Relaxed structures: P-3m1 PdTe2(0001) on Fd-3m C(110)

5 cells of PdTe2(0001) on 8 of C(110), with [1-100] along [001]; the film is strained by +1.3% and −0.7% in the plane and −0.2% along its normal. The learned potential PET-MAD placed the film on the substrate, for up to three pairs of terminations. DFT then relaxed up to 6 Å on each side of the interface, with the rest of the substrate held and the rest of the film rigid, and the same atoms of each slab alone.

The interface (176 C, 16 H, 15 Pd and 30 Te atoms), relaxed in r2SCAN+rVV10:
237
Lattice="0 7.1176 0 -10.0658 -3.5588 0 0 0 43.2" pbc="T T F"
H -7.551 -2.362 7.466
H -8.808 -0.309 7.466
H -6.292 -0.309 7.466
H -3.775 -0.309 7.466
H -1.259 -0.309 7.466
H -7.551 1.197 7.466
H -5.034 1.197 7.466
H -2.518 1.197 7.466
H -0.001 1.197 7.466
H -8.808 3.25 7.466
H -6.292 3.25 7.466
H -3.775 3.25 7.466
H -1.259 3.25 7.466
H -5.034 4.755 7.466
H -2.518 4.755 7.466
H -0.001 4.755 7.466
C -7.55 -1.761 8.377
C -5.033 -1.761 8.377
C -8.808 -0.909 8.378
C -6.291 -0.909 8.378
C -3.775 -0.909 8.378
C -7.55 1.797 8.377
C -5.033 1.797 8.377
C -2.517 1.797 8.377
C 0 1.797 8.377
C -8.808 2.65 8.378
C -6.291 2.65 8.378
C -3.775 2.65 8.378
C -1.258 2.65 8.378
C -2.517 5.356 8.377
C 0 5.356 8.377
C -1.258 6.209 8.378
C -8.808 0.003 9.606
C -6.292 0.003 9.606
C -3.775 0.003 9.606
C -1.259 0.003 9.606
C -7.55 0.886 9.606
C -5.033 0.886 9.606
C -2.517 0.886 9.606
C 0 0.886 9.606
C -8.808 3.561 9.606
C -6.292 3.561 9.606
C -3.775 3.561 9.606
C -1.259 3.561 9.606
C -7.55 4.444 9.606
C -5.033 4.444 9.606
C -2.517 4.444 9.606
C 0 4.444 9.606
C -7.549 -1.78 10.862
C -8.808 -0.89 10.862
C -6.292 -0.89 10.862
C -3.775 -0.89 10.862
C -7.549 1.778 10.862
C -5.033 1.778 10.862
C -2.516 1.778 10.862
C 0 1.778 10.862
C -8.808 2.669 10.862
C -6.292 2.669 10.862
C -3.775 2.669 10.862
C -1.259 2.669 10.862
C -5.033 5.337 10.862
C -2.516 5.337 10.862
C 0 5.337 10.862
C -1.259 6.228 10.862
C -7.549 -2.669 12.116
C -8.808 0 12.116
C -6.291 0 12.116
C -3.775 0 12.116
C -1.258 0 12.116
C -7.549 0.89 12.116
C -5.033 0.89 12.116
C -2.517 0.89 12.116
C 0 0.89 12.116
C -8.808 3.559 12.116
C -6.291 3.559 12.116
C -3.775 3.559 12.116
C -1.258 3.559 12.116
C -5.033 4.449 12.116
C -2.517 4.449 12.116
C 0 4.449 12.116
C -7.549 -1.779 13.375
C -5.033 -1.779 13.375
C -8.808 -0.89 13.375
C -6.291 -0.89 13.375
C -3.775 -0.89 13.375
C -7.549 1.779 13.375
C -5.033 1.779 13.375
C -2.517 1.779 13.375
C 0 1.779 13.375
C -8.808 2.669 13.375
C -6.291 2.669 13.375
C -3.775 2.669 13.375
C -1.258 2.669 13.375
C -2.517 5.338 13.375
C 0 5.338 13.375
C -1.258 6.228 13.375
C -7.549 -2.669 14.633
C -8.808 0 14.633
C -6.291 0 14.633
C -3.775 0 14.633
C -1.258 0 14.633
C -7.549 0.89 14.633
C -5.033 0.89 14.633
C -2.517 0.89 14.633
C 0 0.89 14.633
C -8.808 3.559 14.633
C -6.291 3.559 14.633
C -3.775 3.559 14.633
C -1.258 3.559 14.633
C -5.033 4.449 14.633
C -2.517 4.449 14.633
C 0 4.449 14.633
C -7.549 -1.779 15.891
C -5.033 -1.779 15.891
C -8.808 -0.89 15.891
C -6.291 -0.89 15.891
C -3.775 -0.89 15.891
C -7.549 1.779 15.891
C -5.033 1.779 15.891
C -2.517 1.779 15.891
C 0 1.779 15.891
C -8.808 2.669 15.891
C -6.291 2.669 15.891
C -3.775 2.669 15.891
C -1.258 2.669 15.891
C -2.517 5.338 15.891
C 0 5.338 15.891
C -1.258 6.228 15.891
C -7.549 -2.669 17.149
C -8.808 0 17.149
C -6.291 0 17.149
C -3.775 0 17.149
C -1.258 0 17.149
C -7.549 0.89 17.149
C -5.033 0.89 17.149
C -2.517 0.89 17.149
C 0 0.89 17.149
C -8.808 3.559 17.149
C -6.291 3.559 17.149
C -3.775 3.559 17.149
C -1.258 3.559 17.149
C -5.033 4.449 17.149
C -2.517 4.449 17.149
C 0 4.449 17.149
C -10.063 -1.775 18.411
C -7.549 -1.78 18.397
C -5.037 -1.774 18.411
C -8.803 -0.888 18.407
C -6.297 -0.887 18.407
C -3.773 -0.898 18.411
C -7.549 1.786 18.407
C -5.028 1.778 18.404
C -2.519 1.78 18.409
C -8.812 2.667 18.407
C -6.286 2.667 18.408
C -3.776 2.673 18.407
C -1.259 2.663 18.412
C -2.511 5.339 18.412
C -0.003 5.337 18.401
C -1.254 6.231 18.406
C -10.062 -2.655 19.68
C -8.802 0.016 19.671
C -6.298 0.018 19.673
C -3.771 -0.024 19.684
C -1.251 0.027 19.68
C -7.551 0.907 19.673
C -5.028 0.855 19.682
C -2.523 0.873 19.683
C -1.265 3.542 19.683
C -8.812 3.566 19.671
C -6.284 3.562 19.672
C -3.779 3.59 19.683
C -7.548 4.416 19.678
C -2.509 4.441 19.686
C -0.004 4.412 19.681
C -5.039 4.461 19.68
C -7.55 -1.722 20.791
C -5.012 1.831 20.808
C -3.8 2.625 20.848
C -0.013 5.395 20.796
C -10.04 -1.725 20.936
C -5.065 -1.73 20.936
C -3.754 -0.96 20.939
C -8.767 -0.919 20.88
C -6.333 -0.917 20.878
C -7.551 1.841 20.93
C -2.563 1.81 20.882
C -8.841 2.63 20.897
C -6.256 2.624 20.9
C -1.284 2.602 20.93
C -2.465 5.369 20.902
C -1.222 6.19 20.856
Te -9.706 -3.184 22.646
Te -7.578 0.346 22.616
Te -3.533 0.438 22.72
Te -5.487 3.949 22.659
Te -1.624 3.994 22.717
Pd -7.597 -2.114 24.027
Pd -9.632 1.486 24.112
Pd -5.566 1.504 24.149
Pd -1.591 1.591 24.254
Pd -3.557 5.176 24.265
Te -9.536 -0.886 25.444
Te -7.615 2.638 25.405
Te -5.676 -0.872 25.476
Te -3.632 2.793 25.611
Te -1.49 6.337 25.6
Te -9.599 -3.194 27.891
Te -7.586 0.365 27.891
Te -3.56 0.364 27.891
Te -5.573 3.923 27.891
Te -1.546 3.923 27.891
Pd -7.586 -1.991 29.253
Pd -9.599 1.568 29.253
Pd -5.573 1.568 29.253
Pd -1.546 1.568 29.253
Pd -3.559 5.126 29.253
Te -9.599 -0.788 30.614
Te -5.573 -0.788 30.614
Te -7.586 2.77 30.614
Te -3.559 2.771 30.614
Te -1.546 6.329 30.614
Te -9.602 -3.139 33.066
Te -7.589 0.42 33.066
Te -3.562 0.42 33.066
Te -5.576 3.979 33.066
Te -1.549 3.979 33.066
Pd -7.587 -1.935 34.403
Pd -9.6 1.623 34.403
Pd -5.574 1.623 34.403
Pd -1.548 1.623 34.403
Pd -3.561 5.182 34.403
Te -9.601 -0.729 35.765
Te -5.574 -0.729 35.765
Te -7.588 2.829 35.765
Te -3.561 2.829 35.765
Te -1.548 6.388 35.765

The strained slab of P-3m1 PdTe2(0001) alone (15 Pd and 30 Te atoms), relaxed in r2SCAN+rVV10:
45
Lattice="0 7.1176 0 -10.0658 -3.5588 0 0 0 26.88" pbc="T T F"
Te -9.629 -3.191 6.929
Te -7.616 0.366 6.931
Te -3.59 0.367 6.932
Te -5.603 3.925 6.93
Te -1.575 3.925 6.931
Pd -7.617 -1.986 8.289
Pd -9.631 1.574 8.29
Pd -5.605 1.572 8.289
Pd -1.577 1.572 8.291
Pd -3.591 5.13 8.29
Te -9.631 -0.784 9.627
Te -5.606 -0.783 9.627
Te -7.618 2.775 9.627
Te -3.593 2.773 9.627
Te -1.581 6.333 9.628
Te -9.631 -3.124 12.077
Te -7.618 0.435 12.077
Te -3.592 0.435 12.077
Te -5.605 3.994 12.077
Te -1.579 3.994 12.077
Pd -7.618 -1.921 13.439
Pd -9.631 1.638 13.439
Pd -5.605 1.638 13.439
Pd -1.579 1.638 13.439
Pd -3.592 5.197 13.439
Te -9.631 -0.718 14.8
Te -5.605 -0.718 14.8
Te -7.618 2.841 14.8
Te -3.592 2.841 14.8
Te -1.579 6.4 14.8
Te -9.634 -3.068 17.252
Te -7.621 0.49 17.252
Te -3.595 0.49 17.252
Te -5.608 4.049 17.252
Te -1.582 4.049 17.252
Pd -7.62 -1.865 18.589
Pd -9.633 1.694 18.589
Pd -5.606 1.694 18.589
Pd -1.58 1.694 18.589
Pd -3.593 5.252 18.589
Te -9.633 -0.659 19.951
Te -5.607 -0.659 19.951
Te -7.62 2.9 19.951
Te -3.594 2.9 19.951
Te -1.581 6.459 19.951
